Relaxed structures: Pm-3m RbMnF3(100) on Pm-3m KMnF3(100)

1 cell of RbMnF3(100) on 1 of KMnF3(100), with [01-1] along [011]; the film is strained by −1.1% and −1.1% in the plane and +1.3% along its normal. The learned potential PET-MAD placed the film on the substrate, for up to three pairs of terminations. DFT then relaxed up to 6 Å on each side of the interface, with the rest of the substrate held and the rest of the film rigid, and the same atoms of each slab alone.

The interface (60 F, 10 K, 20 Mn and 10 Rb atoms), relaxed in r2SCAN+rVV10:
100
Lattice="5.8731 0 0 0 5.8731 0 0 0 51.84" pbc="T T F"
Mn 5.871 0.001 6.703
F 1.468 1.473 6.652
F 4.406 1.469 6.65
Mn 2.934 2.937 6.703
F 1.464 4.411 6.651
F 4.401 4.406 6.651
K 2.941 0.003 8.591
K 0 2.944 8.593
F 5.87 0 8.662
F 2.935 2.936 8.662
Mn 5.872 -0.001 10.636
F 1.467 1.47 10.632
F 4.403 1.468 10.633
Mn 2.934 2.935 10.636
F 1.468 4.409 10.632
F 4.407 4.403 10.633
F 0 0 12.604
K 2.937 0 12.604
K 0 2.937 12.604
F 2.937 2.937 12.604
Mn 0 0 14.68
F 1.468 1.468 14.68
F 4.405 1.468 14.68
Mn 2.937 2.937 14.68
F 1.468 4.405 14.68
F 4.405 4.405 14.68
F 0 0 16.757
K 2.937 0 16.757
K 0 2.937 16.757
F 2.937 2.937 16.757
Mn 0 0 18.833
F 1.468 1.468 18.833
F 4.405 1.468 18.833
Mn 2.937 2.937 18.833
F 1.468 4.405 18.833
F 4.405 4.405 18.833
K 2.939 0 20.905
K 0.002 2.937 20.905
F 2.938 2.938 20.909
F 0 5.872 20.909
Mn 0.003 0 22.987
F 1.478 1.461 22.981
F 4.415 1.475 22.983
Mn 2.939 2.937 22.987
F 1.464 4.398 22.983
F 4.401 4.412 22.984
K 2.941 0 25.047
K 0.004 2.936 25.047
F 0.005 0.002 25.065
F 2.94 2.936 25.065
Mn 0.005 0.001 27.147
F 1.473 1.469 27.11
F 4.41 1.469 27.109
Mn 2.942 2.937 27.147
F 1.474 4.406 27.109
F 4.41 4.405 27.108
F 0.005 0 29.265
Rb 2.942 0 29.251
Rb 0.006 2.937 29.25
F 2.942 2.937 29.265
Mn 0.006 0 31.386
F 1.474 1.468 31.383
F 4.41 1.468 31.383
Mn 2.943 2.937 31.386
F 1.475 4.405 31.384
F 4.411 4.405 31.384
F 0.006 0 33.504
Rb 2.943 0 33.504
Rb 0.006 2.937 33.504
F 2.943 2.937 33.504
Mn 0.006 0 35.632
F 1.475 1.468 35.632
F 4.411 1.468 35.632
Mn 2.943 2.937 35.632
F 1.475 4.405 35.632
F 4.411 4.405 35.632
F 0.006 0 37.761
Rb 2.943 0 37.761
Rb 0.006 2.937 37.761
F 2.943 2.937 37.761
Mn 0.006 0 39.889
F 1.475 1.468 39.889
F 4.411 1.468 39.889
Mn 2.943 2.937 39.889
F 1.475 4.405 39.889
F 4.411 4.405 39.889
F 0.006 0 41.91
Rb 2.943 0.001 41.889
Rb 0.006 2.937 41.89
F 2.943 2.936 41.911
F 1.475 1.467 43.925
F 4.41 1.468 43.927
Mn 2.941 2.935 43.943
F 1.473 4.404 43.926
F 4.412 4.403 43.925
Mn 0.005 5.872 43.943
Rb 2.943 -0.001 45.884
Rb 0.008 2.938 45.885
F 2.942 2.937 45.92
F 0.005 5.872 45.919

The strained slab of Pm-3m RbMnF3(100) alone (30 F, 10 Mn and 10 Rb atoms), relaxed in r2SCAN+rVV10:
50
Lattice="5.8731 0 0 0 5.8731 0 0 0 32" pbc="T T F"
F 1.475 1.464 6.524
F 4.408 1.478 6.523
F 1.482 4.404 6.526
F 4.422 4.412 6.525
Mn 0.008 0.005 6.561
Mn 2.947 2.939 6.561
F 0.011 0.004 8.638
Rb 2.946 0.002 8.617
Rb 0.012 2.941 8.614
F 2.949 2.937 8.638
Mn 0.011 0.002 10.755
F 1.48 1.471 10.753
F 4.416 1.47 10.754
Mn 2.948 2.939 10.755
F 1.48 4.407 10.752
F 4.417 4.407 10.752
F 0.012 0.002 12.863
Rb 2.949 0.002 12.863
Rb 0.012 2.939 12.863
F 2.949 2.939 12.863
Mn 0.012 0.002 14.991
F 1.48 1.47 14.991
F 4.417 1.47 14.991
Mn 2.949 2.939 14.991
F 1.48 4.407 14.991
F 4.417 4.407 14.991
F 0.012 0.002 17.119
Rb 2.949 0.002 17.119
Rb 0.012 2.939 17.119
F 2.949 2.939 17.119
Mn 0.012 0.002 19.248
F 1.48 1.47 19.248
F 4.417 1.47 19.248
Mn 2.949 2.939 19.248
F 1.48 4.407 19.248
F 4.417 4.407 19.248
Rb 2.948 0.003 21.248
Rb 0.011 2.939 21.249
F 0.012 0.002 21.269
F 2.949 2.938 21.27
Mn 0.01 0.001 23.302
F 1.481 1.469 23.284
F 4.416 1.47 23.285
Mn 2.947 2.937 23.302
F 1.478 4.407 23.284
F 4.418 4.405 23.284
Rb 2.949 0.002 25.243
Rb 0.014 2.941 25.244
F 0.011 0.002 25.278
F 2.947 2.939 25.279

The interface (60 F, 10 K, 20 Mn and 10 Rb atoms), relaxed in r2SCAN+rVV10:
100
Lattice="5.8731 0 0 0 5.8731 0 0 0 51.84" pbc="T T F"
F 5.864 0.002 6.589
F 2.938 2.936 6.591
K 2.943 0.005 6.802
K 0 2.938 6.804
Mn 2.935 2.936 8.537
Mn 5.872 5.872 8.536
F 1.47 1.468 8.594
F 4.404 1.468 8.596
F 1.469 4.408 8.59
F 4.406 4.405 8.594
F 0.002 0 10.527
F 2.935 2.936 10.53
K 2.934 0.001 10.58
K 5.871 2.937 10.582
Mn 0 0 12.503
F 1.468 1.468 12.503
F 4.405 1.468 12.503
Mn 2.937 2.937 12.503
F 1.468 4.405 12.503
F 4.405 4.405 12.503
F 0 0 14.58
K 2.937 0 14.58
K 0 2.937 14.58
F 2.937 2.937 14.58
Mn 0 0 16.656
F 1.468 1.468 16.656
F 4.405 1.468 16.656
Mn 2.937 2.937 16.656
F 1.468 4.405 16.656
F 4.405 4.405 16.656
F 0 0 18.733
K 2.937 0 18.733
K 0 2.937 18.733
F 2.937 2.937 18.733
Mn 0 0 20.81
F 4.386 1.449 20.805
F 1.45 1.486 20.807
Mn 2.937 2.936 20.81
F 1.487 4.422 20.808
F 4.424 4.386 20.806
F 5.872 0.001 22.887
K 0.001 2.935 22.87
F 2.94 2.935 22.887
K 2.937 5.871 22.871
F 1.47 1.466 24.929
F 4.407 1.468 24.932
F 1.469 4.403 24.928
F 4.406 4.404 24.931
Mn 2.938 2.936 24.968
Mn 0.002 5.872 24.968
Rb 0.002 2.935 27.068
F 2.937 2.935 27.084
F 0.003 5.871 27.084
Rb 2.939 5.871 27.068
F 1.47 1.466 29.202
F 4.407 1.466 29.201
Mn 2.939 2.934 29.204
F 1.471 4.403 29.202
F 4.407 4.403 29.201
Mn 0.002 5.871 29.204
Rb 0.002 2.934 31.329
F 2.939 2.934 31.326
F 0.002 5.87 31.326
Rb 2.939 5.87 31.329
F 1.471 1.465 33.446
F 4.407 1.465 33.446
Mn 2.939 2.934 33.446
F 1.471 4.402 33.446
F 4.407 4.402 33.446
Mn 0.002 5.87 33.446
Rb 0.002 2.934 35.574
F 2.939 2.934 35.574
F 0.002 5.87 35.574
Rb 2.939 5.87 35.574
F 1.471 1.465 37.702
F 4.407 1.465 37.702
Mn 2.939 2.934 37.702
F 1.471 4.402 37.702
F 4.407 4.402 37.702
Mn 0.002 5.87 37.702
Rb 0.002 2.934 39.83
F 2.939 2.934 39.83
F 0.002 5.87 39.83
Rb 2.939 5.87 39.83
Mn 2.937 2.933 41.839
Mn 0.001 5.87 41.84
F 1.472 1.466 41.853
F 4.405 1.466 41.853
F 1.468 4.402 41.853
F 4.406 4.401 41.854
F 2.936 2.932 43.855
Rb 5.872 2.933 43.944
F 0.002 5.869 43.857
Rb 2.938 5.866 43.946
Mn 2.935 2.93 45.863
Mn 0.004 5.866 45.864
F 1.346 1.343 45.974
F 4.28 1.59 45.973
F 1.593 4.277 45.974
F 4.529 4.527 45.972

The strained slab of Pm-3m RbMnF3(100) alone (30 F, 10 Mn and 10 Rb atoms), relaxed in r2SCAN+rVV10:
50
Lattice="5.8731 0 0 0 5.8731 0 0 0 32" pbc="T T F"
F 2.941 2.935 6.478
F 0.004 5.872 6.478
Rb 0.004 2.935 6.59
Rb 2.941 5.872 6.59
F 1.472 1.467 8.606
F 4.409 1.467 8.606
Mn 2.941 2.935 8.558
F 1.472 4.403 8.606
F 4.409 4.403 8.606
Mn 0.004 5.872 8.558
Rb 0.005 2.936 10.694
F 2.941 2.936 10.665
F 0.004 5.872 10.665
Rb 2.941 5.872 10.694
F 1.473 1.468 12.753
F 4.41 1.468 12.753
Mn 2.941 2.936 12.753
F 1.473 4.404 12.753
F 4.41 4.404 12.753
Mn 0.005 5.872 12.753
Rb 0.005 2.936 14.881
F 2.941 2.936 14.881
F 0.005 5.872 14.881
Rb 2.941 5.872 14.881
F 1.473 1.468 17.009
F 4.41 1.468 17.009
Mn 2.941 2.936 17.009
F 1.473 4.404 17.009
F 4.41 4.404 17.009
Mn 0.005 5.872 17.009
Rb 0.005 2.936 19.137
F 2.941 2.936 19.137
F 0.005 5.872 19.137
Rb 2.941 5.872 19.137
Mn 2.939 2.935 21.146
Mn 0.003 5.872 21.147
F 1.475 1.468 21.16
F 4.408 1.468 21.16
F 1.471 4.404 21.16
F 4.409 4.403 21.161
F 2.938 2.934 23.162
F 0.004 5.871 23.163
Rb 0.002 2.936 23.251
Rb 2.941 5.869 23.253
Mn 2.938 2.932 25.17
Mn 0.006 5.869 25.171
F 1.349 1.345 25.281
F 4.283 1.592 25.28
F 1.596 4.28 25.28
F 4.532 4.53 25.279

The interface (60 F, 10 K, 20 Mn and 10 Rb atoms), relaxed in r2SCAN+rVV10:
100
Lattice="5.8731 0 0 0 5.8731 0 0 0 51.84" pbc="T T F"
F 5.864 0.002 6.559
F 2.938 2.936 6.56
K 2.943 0.005 6.771
K 0 2.938 6.773
Mn 2.935 2.936 8.506
Mn 5.872 5.872 8.505
F 1.47 1.468 8.563
F 4.404 1.468 8.565
F 1.469 4.408 8.559
F 4.406 4.405 8.563
F 0.002 0 10.496
K 2.934 0.001 10.549
F 2.935 2.936 10.499
K 5.871 2.937 10.551
Mn 0 0 12.473
F 1.468 1.468 12.473
F 4.405 1.468 12.473
Mn 2.937 2.937 12.473
F 1.468 4.405 12.473
F 4.405 4.405 12.473
F 0 0 14.549
K 2.937 0 14.549
K 0 2.937 14.549
F 2.937 2.937 14.549
Mn 0 0 16.625
F 1.468 1.468 16.625
F 4.405 1.468 16.625
Mn 2.937 2.937 16.625
F 1.468 4.405 16.625
F 4.405 4.405 16.625
F 0 0 18.702
K 2.937 0 18.702
K 0 2.937 18.702
F 2.937 2.937 18.702
F 4.391 1.447 20.796
F 1.456 1.471 20.769
Mn 2.935 2.928 20.782
F 1.477 4.406 20.796
F 4.414 4.385 20.769
Mn 5.872 5.864 20.782
K 0.006 2.913 22.87
F 2.931 2.927 22.864
K 2.944 5.851 22.868
F 5.867 5.865 22.864
F 1.482 1.437 24.72
F 4.418 4.373 24.721
Mn 2.943 2.911 24.932
Mn 0.007 5.847 24.932
F 4.412 1.444 25.162
F 1.475 4.38 25.163
F 2.928 2.934 27.139
F 5.865 5.869 27.139
Mn 4.397 1.466 27.366
Mn 1.46 4.403 27.365
F 2.925 0.002 27.504
F 5.861 2.937 27.504
Rb 1.46 1.466 29.446
Rb 4.396 4.402 29.446
F 4.4 1.463 29.466
F 1.464 4.399 29.465
Mn 4.399 1.464 31.587
F 2.93 2.93 31.578
F 5.867 2.933 31.591
Mn 1.463 4.4 31.587
F 2.933 5.866 31.591
F 5.869 5.87 31.578
Rb 1.462 1.464 33.702
F 4.399 1.464 33.702
F 1.462 4.4 33.702
Rb 4.399 4.4 33.702
Mn 4.399 1.464 35.831
F 2.93 2.932 35.831
F 5.867 2.932 35.831
Mn 1.462 4.4 35.831
F 2.93 5.869 35.831
F 5.867 5.869 35.831
Rb 1.462 1.464 37.959
F 4.399 1.464 37.959
F 1.462 4.4 37.959
Rb 4.399 4.4 37.959
Mn 4.399 1.464 40.087
F 2.93 2.932 40.087
F 5.867 2.932 40.087
Mn 1.462 4.4 40.087
F 2.93 5.869 40.087
F 5.867 5.869 40.087
Rb 1.462 1.464 42.087
F 4.399 1.464 42.108
F 1.462 4.4 42.109
Rb 4.398 4.401 42.088
Mn 4.397 1.463 44.141
F 2.929 2.932 44.125
F 5.868 2.931 44.124
Mn 1.461 4.399 44.141
F 2.932 5.867 44.124
F 5.865 5.868 44.124
Rb 1.462 1.463 46.082
F 4.398 1.463 46.118
F 1.461 4.401 46.118
Rb 4.4 4.402 46.083
